Relaxed surfaces of Ag3YSi2O7 (P63/m)

Miller indices refer to the conventional cell with roughly a = 9.6 Å, c = 14.1 Å. A slab's termination, or an adsorbate's site, needn't be the most stable one. Unless it was free, the lattice is the bulk crystal's, which may come from another functional.

A (10-10) slab (36 Ag, 84 O, 24 Si and 12 Y atoms), relaxed in r2SCAN with the first 74 atoms held:
156
Lattice="9.4524 0 0 0 13.958 0 0 0 31.9361" pbc="T T F"
Ag 7.728 1.267 11.932
Ag 7.728 5.712 11.932
Si 7.941 8.951 12.019
Si 7.941 11.986 12.019
O 3.045 2.001 12.277
O 3.045 4.978 12.277
O 8.26 10.469 12.627
O 0.43 1.639 12.885
O 0.43 5.34 12.885
O 5.915 2.001 13.13
O 5.915 4.978 13.13
O 8.095 7.946 13.287
O 8.095 12.991 13.287
O 4.233 8.98 13.532
O 4.233 11.957 13.532
O 1.82 7.946 14.086
O 1.82 12.991 14.086
Ag 3.176 1.267 14.446
Ag 3.176 5.712 14.446
Ag 6.177 8.246 14.503
Ag 6.177 12.691 14.503
Y 0 0.239 14.604
Ag 0 3.49 14.604
Y 0 6.74 14.604
Si 2.994 8.951 14.587
Ag 0 10.469 14.604
O 2.308 10.469 14.56
Si 2.994 11.986 14.587
Si 6.208 1.972 14.731
Si 6.208 5.007 14.731
O 7.748 1.639 15.091
O 7.748 5.34 15.091
O 5.842 3.49 15.311
O 5.188 0.967 15.498
O 5.188 6.012 15.498
O 1.274 1.639 15.836
O 1.274 5.34 15.836
O 3.453 8.618 16.1
O 3.453 12.319 16.1
O 8.99 7.946 16.438
O 8.99 12.991 16.438
O 8.336 10.469 16.625
O 6.43 8.618 16.846
O 6.43 12.319 16.846
Si 7.97 8.951 17.205
Si 7.97 11.986 17.205
Si 1.732 1.972 17.35
Ag 4.726 3.49 17.332
Si 1.732 5.007 17.35
Y 4.726 7.218 17.332
Ag 4.726 10.469 17.332
Y 4.726 13.719 17.332
Ag 8.001 1.267 17.433
O 2.418 3.49 17.377
Ag 8.001 5.712 17.433
Ag 1.551 8.246 17.49
Ag 1.551 12.691 17.49
O 2.907 0.967 17.85
O 2.907 6.012 17.85
O 0.493 2.001 18.404
O 0.493 4.978 18.404
O 6.084 0.967 18.65
O 6.084 6.012 18.65
O 8.264 8.98 18.806
O 8.264 11.957 18.806
O 4.296 8.618 19.051
O 4.296 12.319 19.051
O 5.919 3.49 19.309
O 1.681 8.98 19.659
O 1.681 11.957 19.659
Si 6.238 1.972 19.917
Si 6.238 5.007 19.917
Ag 6.451 8.246 20.004
Ag 6.451 12.691 20.004
O 5.919 1.644 7.538
O 5.919 5.335 7.538
Ag 5.003 7.105 7.547
Ag 5.003 13.832 7.547
O 4.271 8.997 7.858
O 4.271 11.94 7.858
O 1.797 7.944 8.412
O 1.797 12.993 8.412
O 2.205 10.469 8.66
Si 2.935 8.999 8.773
Si 2.935 11.939 8.773
O 7.131 3.49 8.946
Si 6.451 1.961 8.999
Si 6.451 5.018 8.999
Y 0.069 7.146 9.348
Ag 5.95 8.979 9.322
Ag 5.95 11.958 9.322
Y 0.069 13.791 9.348
O 7.719 1.014 9.482
O 7.719 5.965 9.482
O 5.379 2.026 10.232
Ag 8.788 3.49 10.236
O 5.379 4.953 10.232
O 3.437 8.951 10.393
O 3.437 11.986 10.393
Ag 4.333 0.161 10.544
O 1.363 0.944 10.533
O 1.363 6.035 10.533
Ag 4.333 6.818 10.544
O 9.009 8.653 10.826
Ag 1.064 10.469 10.784
O 9.009 12.284 10.826
O 1.222 3.49 11.14
O 6.422 9.038 11.442
O 6.422 11.899 11.442
Si 1.536 1.973 11.76
Si 1.536 5.006 11.76
Y 4.774 3.49 11.861
Ag 2.053 8.006 11.887
Y 4.672 10.469 11.896
Ag 2.053 12.931 11.887
Ag 2.673 1.027 20.049
Y 0.055 3.49 20.041
Ag 2.673 5.952 20.049
Y 9.405 10.469 20.075
Si 3.19 8.952 20.177
Si 3.19 11.985 20.177
O 7.756 2.059 20.494
O 7.756 4.92 20.494
O 3.504 10.469 20.797
O 5.17 1.674 21.11
O 5.17 5.305 21.11
Ag 3.662 3.49 21.152
Ag 0.393 7.14 21.392
O 3.363 7.923 21.403
O 3.363 13.014 21.403
Ag 0.393 13.797 21.392
O 1.289 1.972 21.543
O 1.289 5.007 21.543
O 8.8 9.005 21.704
Ag 5.391 10.469 21.7
O 8.8 11.932 21.704
O 6.46 7.993 22.454
O 6.46 12.944 22.454
Y 4.657 0.167 22.588
Ag 8.228 2 22.614
Ag 8.228 4.979 22.614
Y 4.657 6.812 22.588
Si 7.727 8.94 22.937
Si 7.727 11.997 22.937
O 7.047 10.469 22.99
Si 1.792 2.02 23.163
Si 1.792 4.96 23.163
O 2.521 3.49 23.276
O 2.93 0.965 23.524
O 2.93 6.014 23.524
O 0.455 2.018 24.078
O 0.455 4.961 24.078
Ag 9.176 0.126 24.389
Ag 9.176 6.853 24.389
O 8.259 8.623 24.398
O 8.259 12.314 24.398

A (0001) slab (18 Ag, 42 O, 12 Si and 6 Y atoms), relaxed in r2SCAN with the first 33 atoms held:
78
Lattice="9.4524 0 0 -4.7262 8.186 0 0 0 29.7358" pbc="T T F"
Si 6.238 0.144 12.896
O 0.493 1.657 12.867
Si 1.732 2.712 12.896
Si 6.208 5.33 12.896
O -3.538 6.931 12.867
O 3.045 7.784 12.867
O 1.274 4.225 13.229
O -1.704 4.97 13.229
O 0.43 7.176 13.229
Ag -1.451 2.628 13.601
Ag 3.176 5.615 13.601
Ag -1.724 8.129 13.601
O 6.084 1.411 13.901
O 2.907 2.211 13.901
O 5.188 4.563 13.901
Y 0 5.457 14.629
Ag 0 0 14.868
Y 4.726 2.729 15.107
O -0.462 3.623 15.835
O 1.82 5.975 15.835
O -1.358 6.775 15.835
Ag 6.451 0.057 16.135
Ag 1.551 2.571 16.135
Ag 6.177 5.558 16.135
O 4.296 1.01 16.506
O 6.43 3.216 16.506
O 3.453 3.961 16.506
Si -1.482 2.856 16.84
Si 2.994 5.474 16.84
Si -1.512 8.042 16.84
O 1.681 0.402 16.869
O 8.264 1.255 16.869
O 4.233 6.529 16.869
Ag 0 0 8.298
Y 4.726 2.729 8.261
O 3.061 1.756 8.998
O 6.401 1.773 8.998
O 4.716 4.657 8.998
O 1.561 3.932 9.142
O -2.102 4.868 9.142
O 0.541 7.572 9.142
Ag -0.935 3.254 9.72
Ag 2.376 5.749 9.72
Ag -1.44 7.369 9.72
Si 6.324 0.364 9.822
Si 1.88 2.528 9.822
Si 5.975 5.294 9.822
O 0.522 1.616 9.918
O -3.588 6.926 9.918
O 3.066 7.83 9.918
O 5.924 0.775 11.38
O 2.436 2.668 11.38
O 5.819 4.743 11.38
Ag 0 5.457 11.355
Y 0 0 11.487
Ag 4.726 2.729 11.765
Ag 0 5.457 18.141
O -1.068 3.458 18.331
O 2.266 5.533 18.331
O -1.198 7.382 18.331
Y 0 0 18.409
Ag 4.726 2.729 18.85
O 1.683 0.346 19.799
O 8.311 1.285 19.799
O 4.184 6.555 19.799
Si -1.319 2.888 19.884
Si 2.885 5.599 19.884
Si -1.565 7.885 19.884
Ag 6.294 0.609 20.044
Ag 2.107 2.431 20.044
Ag 5.778 5.146 20.044
O 4.245 0.746 20.407
O 6.684 3.303 20.407
O 3.25 4.137 20.407
O -0.135 3.585 20.769
O 1.689 6.277 20.769
O -1.554 6.51 20.769
Y 0 5.457 21.591

A (10-12) slab (36 Ag, 84 O, 24 Si and 12 Y atoms), relaxed in r2SCAN with the first 84 atoms held:
156
Lattice="9.4524 0 0 0 21.5143 0 0 0 29.1507" pbc="T T F"
Y 4.726 0.562 11.92
Ag 6.277 3.961 11.943
Y 0 11.32 11.92
Ag 8.001 14.762 11.906
Ag 6.177 18.635 11.934
O 4.233 19.85 11.862
O 0.493 13.546 11.978
O 3.538 2.483 12.238
O 0.462 6.926 12.351
O 2.907 14.639 12.405
O 8.26 21.505 12.407
Si 2.994 19.029 12.524
Y 0 4.748 12.623
O 3.022 7.672 12.598
Si 1.482 8.162 12.618
O 9.022 2.531 12.673
O 6.408 1.834 12.792
O 6.084 14.03 12.924
Si 6.238 12.414 12.981
Y 4.726 15.815 12.987
O 8.99 16.968 12.961
O 6 7.105 13.081
Si 7.941 1.437 13.168
O 7.771 11.98 13.313
O 3.453 17.661 13.252
Ag 1.724 2.048 13.574
Ag 3.002 12.718 13.649
Ag 4.726 9.243 13.69
O 6.43 17.093 13.736
Ag 0 20 13.69
O 2.308 20.034 13.662
Ag 3.275 5.648 13.834
O 7.633 5.137 13.877
O 1.189 11.33 13.867
Ag 1.551 16.362 13.871
O 5.157 11.752 13.983
O 4.233 0.267 14.128
O 1.116 8.705 14.149
Si 7.97 17.036 14.223
Si 6.458 6.169 14.317
O 1.358 4.528 14.396
Ag 4.726 2.826 14.575
Ag 0 13.583 14.575
O 8.095 1.125 14.755
Si 2.994 20.998 14.834
Si 1.482 10.131 14.928
O 5.219 5.385 15.023
O 8.336 18.462 15.002
O 4.296 15.415 15.167
Ag 6.177 0.004 15.317
O 1.82 0.516 15.274
Ag 7.902 10.805 15.279
O 8.264 15.837 15.284
O 3.022 10.073 15.415
O 7.144 7.133 15.489
Ag 0 7.167 15.46
Ag 6.451 14.449 15.502
Ag 4.726 17.924 15.46
Ag 7.728 3.604 15.576
O 1.681 15.187 15.838
O 6 9.506 15.898
Si 1.512 4.216 15.982
O 3.453 20.062 16.07
O 0.462 10.199 16.19
Y 4.726 11.352 16.164
O 3.368 13.137 16.227
Si 3.214 14.753 16.17
O 3.045 3.819 16.359
Y 0 0.905 16.527
O 0.43 3.121 16.477
Si 7.97 19.005 16.533
Si 6.458 8.138 16.626
O 6.43 19.495 16.553
O 1.192 5.662 16.743
O 6.546 12.528 16.746
O 8.99 20.241 16.8
O 5.915 3.169 16.913
Ag 3.176 1.692 17.207
Y 4.726 5.09 17.231
Ag 3.275 8.532 17.217
Ag 1.451 12.405 17.244
O 8.959 13.621 17.173
Y 0 15.847 17.231
O 5.219 7.317 17.288
O 2.541 12.154 7.813
O 2.341 2.008 8.007
O 5.09 1.616 8.057
Ag 4.396 11.586 8.361
O 0.133 13.278 8.441
Ag 7.923 12.155 8.627
Ag 7.102 1.366 8.738
Si 3.703 1.909 8.841
Ag 5.086 20.838 8.752
Si 1.534 12.66 8.947
O 6.275 10.903 9.02
Ag 9.325 9.763 9.211
Ag 0.998 3.054 9.341
O 8.74 0.218 9.741
O 3.875 3.299 9.757
Ag 1.399 0.33 9.918
O 3.536 0.683 9.994
O 1.175 11.404 10.004
O 2.326 13.693 9.986
Ag 3.114 10.352 10.539
Si 6.25 10.482 10.589
O 6.325 21.226 10.672
O 1.026 15.825 10.806
O 5.162 9.267 10.865
O 8.133 19.324 10.906
Si 7.897 20.942 10.868
O 7.748 9.99 11.044
Y 0.172 17.714 11.017
Si 3.281 3.736 11.21
O 1.709 4.202 11.218
Si 1.695 14.437 11.281
Y 4.69 7.167 11.408
O 5.872 11.8 11.49
O 1.82 18.826 11.453
O 4.239 5.047 11.575
O 1.184 9.371 11.618
Ag 7.957 8.002 12.042
Ag 1.401 19.053 17.113
O 8.226 17.763 17.475
O 5.131 0.628 17.606
O 3.638 15.332 17.642
O 7.717 1.377 17.728
O 7.652 8.32 17.687
Y 4.778 19.97 17.758
Si 6.195 1.894 17.924
Si 7.762 12.725 17.871
O 1.775 17.134 17.975
O 1.402 7.893 18.135
Y 9.299 9.443 18.169
O 4.354 17.87 18.231
Si 1.506 6.258 18.296
O 8.434 11.318 18.291
Si 3.233 16.667 18.516
O 3.019 5.781 18.561
Ag 6.435 16.823 18.698
Ag 9.042 3.413 18.832
O 5.857 4.955 19.126
Ag 7.793 5.859 19.084
O 8.294 15.715 19.094
O 7.113 13.422 19.168
O 0.436 5.718 19.33
O 5.792 2.327 19.42
O 3.203 16.254 20.078
Si 7.931 14.502 20.157
Si 6.167 3.73 20.255
Ag 3.63 4.901 20.433
Ag 1.513 15.015 20.405
O 7.749 3.751 20.535
O 9.322 13.859 20.656
Ag 5.07 15.558 20.739
O 6.909 14.98 21.297
O 5.136 3.909 21.462

A (10-12) slab (36 Ag, 84 O, 24 Si and 12 Y atoms), relaxed in r2SCAN with the first 84 atoms held:
156
Lattice="9.4524 0 0 0 21.5143 0 0 0 29.1507" pbc="T T F"
Y 4.726 0.562 11.92
Ag 6.277 3.961 11.943
Y 0 11.32 11.92
Ag 8.001 14.762 11.906
Ag 6.177 18.635 11.934
O 4.233 19.85 11.862
O 0.493 13.546 11.978
O 3.538 2.483 12.238
O 0.462 6.926 12.351
O 2.907 14.639 12.405
O 8.26 21.505 12.407
Si 2.994 19.029 12.524
Y 0 4.748 12.623
O 3.022 7.672 12.598
Si 1.482 8.162 12.618
O 9.022 2.531 12.673
O 6.408 1.834 12.792
O 6.084 14.03 12.924
Si 6.238 12.414 12.981
Y 4.726 15.815 12.987
O 8.99 16.968 12.961
O 6 7.105 13.081
Si 7.941 1.437 13.168
O 7.771 11.98 13.313
O 3.453 17.661 13.252
Ag 1.724 2.048 13.574
Ag 3.002 12.718 13.649
Ag 4.726 9.243 13.69
O 6.43 17.093 13.736
Ag 0 20 13.69
O 2.308 20.034 13.662
Ag 3.275 5.648 13.834
O 7.633 5.137 13.877
O 1.189 11.33 13.867
Ag 1.551 16.362 13.871
O 5.157 11.752 13.983
O 4.233 0.267 14.128
O 1.116 8.705 14.149
Si 7.97 17.036 14.223
Si 6.458 6.169 14.317
O 1.358 4.528 14.396
Ag 4.726 2.826 14.575
Ag 0 13.583 14.575
O 8.095 1.125 14.755
Si 2.994 20.998 14.834
Si 1.482 10.131 14.928
O 5.219 5.385 15.023
O 8.336 18.462 15.002
O 4.296 15.415 15.167
Ag 6.177 0.004 15.317
O 1.82 0.516 15.274
Ag 7.902 10.805 15.279
O 8.264 15.837 15.284
O 3.022 10.073 15.415
O 7.144 7.133 15.489
Ag 0 7.167 15.46
Ag 6.451 14.449 15.502
Ag 4.726 17.924 15.46
Ag 7.728 3.604 15.576
O 1.681 15.187 15.838
O 6 9.506 15.898
Si 1.512 4.216 15.982
O 3.453 20.062 16.07
O 0.462 10.199 16.19
Y 4.726 11.352 16.164
O 3.368 13.137 16.227
Si 3.214 14.753 16.17
O 3.045 3.819 16.359
Y 0 0.905 16.527
O 0.43 3.121 16.477
Si 7.97 19.005 16.533
Si 6.458 8.138 16.626
O 6.43 19.495 16.553
O 1.192 5.662 16.743
O 6.546 12.528 16.746
O 8.99 20.241 16.8
O 5.915 3.169 16.913
Ag 3.176 1.692 17.207
Y 4.726 5.09 17.231
Ag 3.275 8.532 17.217
Ag 1.451 12.405 17.244
O 8.959 13.621 17.173
Y 0 15.847 17.231
O 5.219 7.317 17.288
O 2.544 12.153 7.813
O 2.339 2.003 8.005
O 5.089 1.615 8.058
Ag 4.398 11.584 8.36
O 0.132 13.274 8.442
Ag 7.927 12.143 8.631
Ag 7.102 1.366 8.738
Si 3.701 1.908 8.841
Ag 5.087 20.839 8.751
Si 1.535 12.656 8.946
O 6.275 10.898 9.022
Ag 9.328 9.741 9.23
Ag 0.998 3.061 9.333
O 8.739 0.215 9.741
O 3.869 3.299 9.756
Ag 1.397 0.335 9.916
O 3.534 0.682 9.994
O 1.174 11.4 10.002
O 2.326 13.69 9.987
Ag 3.112 10.346 10.533
Si 6.246 10.482 10.592
O 6.324 21.223 10.673
O 1.026 15.824 10.806
O 5.154 9.271 10.87
O 8.133 19.323 10.908
Si 7.897 20.94 10.869
Y 0.173 17.713 11.017
O 7.743 9.988 11.053
Si 3.278 3.735 11.21
O 1.705 4.197 11.218
Si 1.695 14.435 11.281
Y 4.694 7.163 11.408
O 5.872 11.803 11.489
O 1.82 18.825 11.453
O 4.231 5.047 11.577
O 1.181 9.371 11.618
Ag 7.957 7.954 11.951
Ag 1.39 19.054 17.145
O 8.227 17.764 17.476
O 5.124 0.628 17.606
O 3.64 15.331 17.642
O 7.709 1.367 17.72
O 7.651 8.323 17.687
Y 4.776 19.97 17.757
Si 6.192 1.893 17.923
Si 7.762 12.725 17.87
O 1.777 17.131 17.979
O 1.405 7.895 18.133
Y 9.301 9.443 18.169
O 4.354 17.87 18.231
Si 1.509 6.259 18.298
O 8.435 11.318 18.291
Si 3.236 16.664 18.518
O 3.022 5.78 18.563
Ag 6.437 16.827 18.701
Ag 9.035 3.435 18.803
O 5.865 4.956 19.118
Ag 7.792 5.885 19.082
O 8.295 15.716 19.093
O 7.113 13.423 19.167
O 0.437 5.727 19.332
O 5.787 2.328 19.418
O 3.21 16.251 20.079
Si 6.178 3.732 20.247
Si 7.936 14.501 20.155
Ag 1.526 15.005 20.406
O 7.761 3.737 20.517
Ag 3.645 4.93 20.455
O 9.328 13.854 20.645
Ag 5.079 15.559 20.743
O 6.918 14.981 21.299
O 5.159 3.924 21.462

A (10-11) slab (36 Ag, 84 O, 24 Si and 12 Y atoms), relaxed in r2SCAN with the first 61 atoms held:
156
Lattice="9.4524 0 0 4.7262 16.1814 0 0 0 29.3479" pbc="T T F"
O 1.82 5.946 11.933
O 6.43 0.778 12.101
Ag 6.177 5.477 12.141
O 9.883 8.802 12.215
Y 4.726 10.909 12.28
O 10.81 13.799 12.339
Ag 1.551 0.131 12.468
Si 7.97 0.884 12.579
O 5.915 8.99 12.61
O 8.336 2.486 12.847
Si 10.964 12.291 12.923
Y 9.452 6.725 12.989
O 3.453 4.348 13.33
Ag 3.176 7.691 13.373
O 12.497 11.99 13.379
Ag 4.726 2.128 13.457
Ag 7.728 12.797 13.454
O 8.264 0.099 13.975
O 6.43 3.971 13.973
O 8.99 4.756 13.962
Si 6.208 8.155 13.976
Ag 4.726 13.919 14.045
O 9.022 15.843 14.003
Si 7.97 3.502 14.115
O 5.188 6.9 14.129
O 7.748 7.686 14.117
O 5.915 11.558 14.116
O 9.883 11.995 14.087
Ag 9.452 9.529 14.634
Ag 11.177 15.041 14.637
Ag 1.551 3.966 14.717
O 6.408 15.848 14.711
O 10.726 7.309 14.76
Y 4.726 4.932 15.101
O 5.842 9.171 15.244
Si 7.941 15.547 15.168
O 8.264 2.667 15.481
Si 6.208 10.773 15.511
Ag 12.628 11.526 15.622
Y 9.452 0.748 15.811
O 8.095 14.039 15.752
O 4.296 2.855 15.876
Ag 8.001 6.18 15.95
O 7.748 10.879 15.99
O 1.681 2.235 16.217
O 2.907 5.711 16.158
Si 11.185 6.831 16.235
Y 9.452 12.333 16.278
O 11.272 13.635 16.442
O 3.534 0.368 16.459
O 13.686 14.807 16.487
O 10.726 10.502 16.633
Si 3.214 1.984 16.703
O 5.188 11.252 16.681
O 6.084 5.306 16.848
Ag 6.451 2.694 16.886
O 2.418 8.126 17.026
Ag 4.726 8.148 16.988
Ag 6.177 13.682 16.953
O 9.945 6.322 17.159
Si 12.446 14.248 17.382
O 6.233 3.942 7.652
O 5.164 10.702 8.087
O 3.528 6.808 8.165
Ag 4.31 8.716 8.171
O 8.221 2.062 8.301
Y 9.478 9.036 8.26
O 7.802 10.233 8.379
Si 7.444 3.417 8.506
Ag 12.842 11.713 8.546
Y 4.675 5.071 8.79
O 8.9 7.193 8.832
O 11.039 12.799 8.772
O 12.537 15.097 8.755
Ag 7.95 15.896 8.879
O 8.428 4.632 9.023
Si 6.473 10.906 9.037
Si 11.205 14.346 9.057
Y 9.372 0.454 9.254
O 1.799 1.588 9.312
O 6.389 6.358 9.317
O 6.913 12.493 9.297
O 4.144 2.917 9.456
Si 7.958 6.135 9.609
O 5.967 14.903 9.591
O 9.941 15.123 9.6
O 10.793 9.49 9.784
Ag 2.322 7.02 9.956
Ag 9.119 12.127 10.108
Si 2.917 2.257 10.274
Si 6.413 13.61 10.437
O 6.137 10.331 10.511
Ag 6.143 2.658 10.615
Ag 5.32 7.861 10.704
O 4.201 5.284 10.966
O 2.185 3.487 11.134
Ag 9.237 3.677 11.075
O 8.246 6.114 11.203
O 5.201 12.938 11.306
O 8.96 0.389 11.387
O 3.436 1.124 11.356
Si 10.984 9.69 11.388
O 7.692 13.979 11.409
Ag 12.828 14.206 11.435
Ag 7.951 9.656 11.592
O 10.641 11.296 11.631
O 3.061 9.446 11.836
Y 9.402 15.498 11.829
Si 2.946 4.781 11.867
Ag 9.599 3.974 17.234
Si 11.151 9.444 17.772
O 8.798 1.265 17.892
Ag 9.394 15.178 18.123
O 11.693 15.551 18.085
Ag 7.845 9.942 18.225
O 3.346 2.281 18.283
Ag 3.036 4.883 18.303
O 9.787 8.871 18.416
Si 6.263 5.471 18.462
O 9.306 12.631 18.546
O 12.906 13.179 18.471
O 5.75 7.01 18.755
O 12.253 10.06 18.77
Si 7.707 0.615 18.899
O 7.815 5.312 18.915
Y 4.666 11.331 18.924
O 6.639 12.566 18.903
O 6.52 1.711 19.175
O 5.272 4.452 19.245
O 5.89 9.541 19.27
Y 9.392 6.991 19.507
Si 8.077 12.727 19.611
Ag 8.377 3.335 19.711
Y 4.618 2.439 19.953
O 10.758 5.12 19.966
Si 6.097 8.106 19.991
Ag 11.237 11.923 19.982
O 8.21 14.335 20.141
O 13.017 16.177 20.271
O 7.615 7.848 20.414
Ag 13.558 14.117 20.692
O 3.753 0.646 20.881
O 8.255 11.776 20.918
Si 7.543 15.577 20.9
Ag 2.938 8.258 21.012
Ag 9.358 9.938 20.952
O 4.134 12.023 20.971
Si 1.741 4.071 21.066
Ag 4.269 5.843 21.147
O 10.383 8.131 21.071
Ag 9.529 1.388 21.226
O 5.005 7.861 21.169
O 3.299 3.832 21.253
O 6.118 15.482 21.489
Ag 6.142 11.737 21.603
O 10.148 3.278 21.904
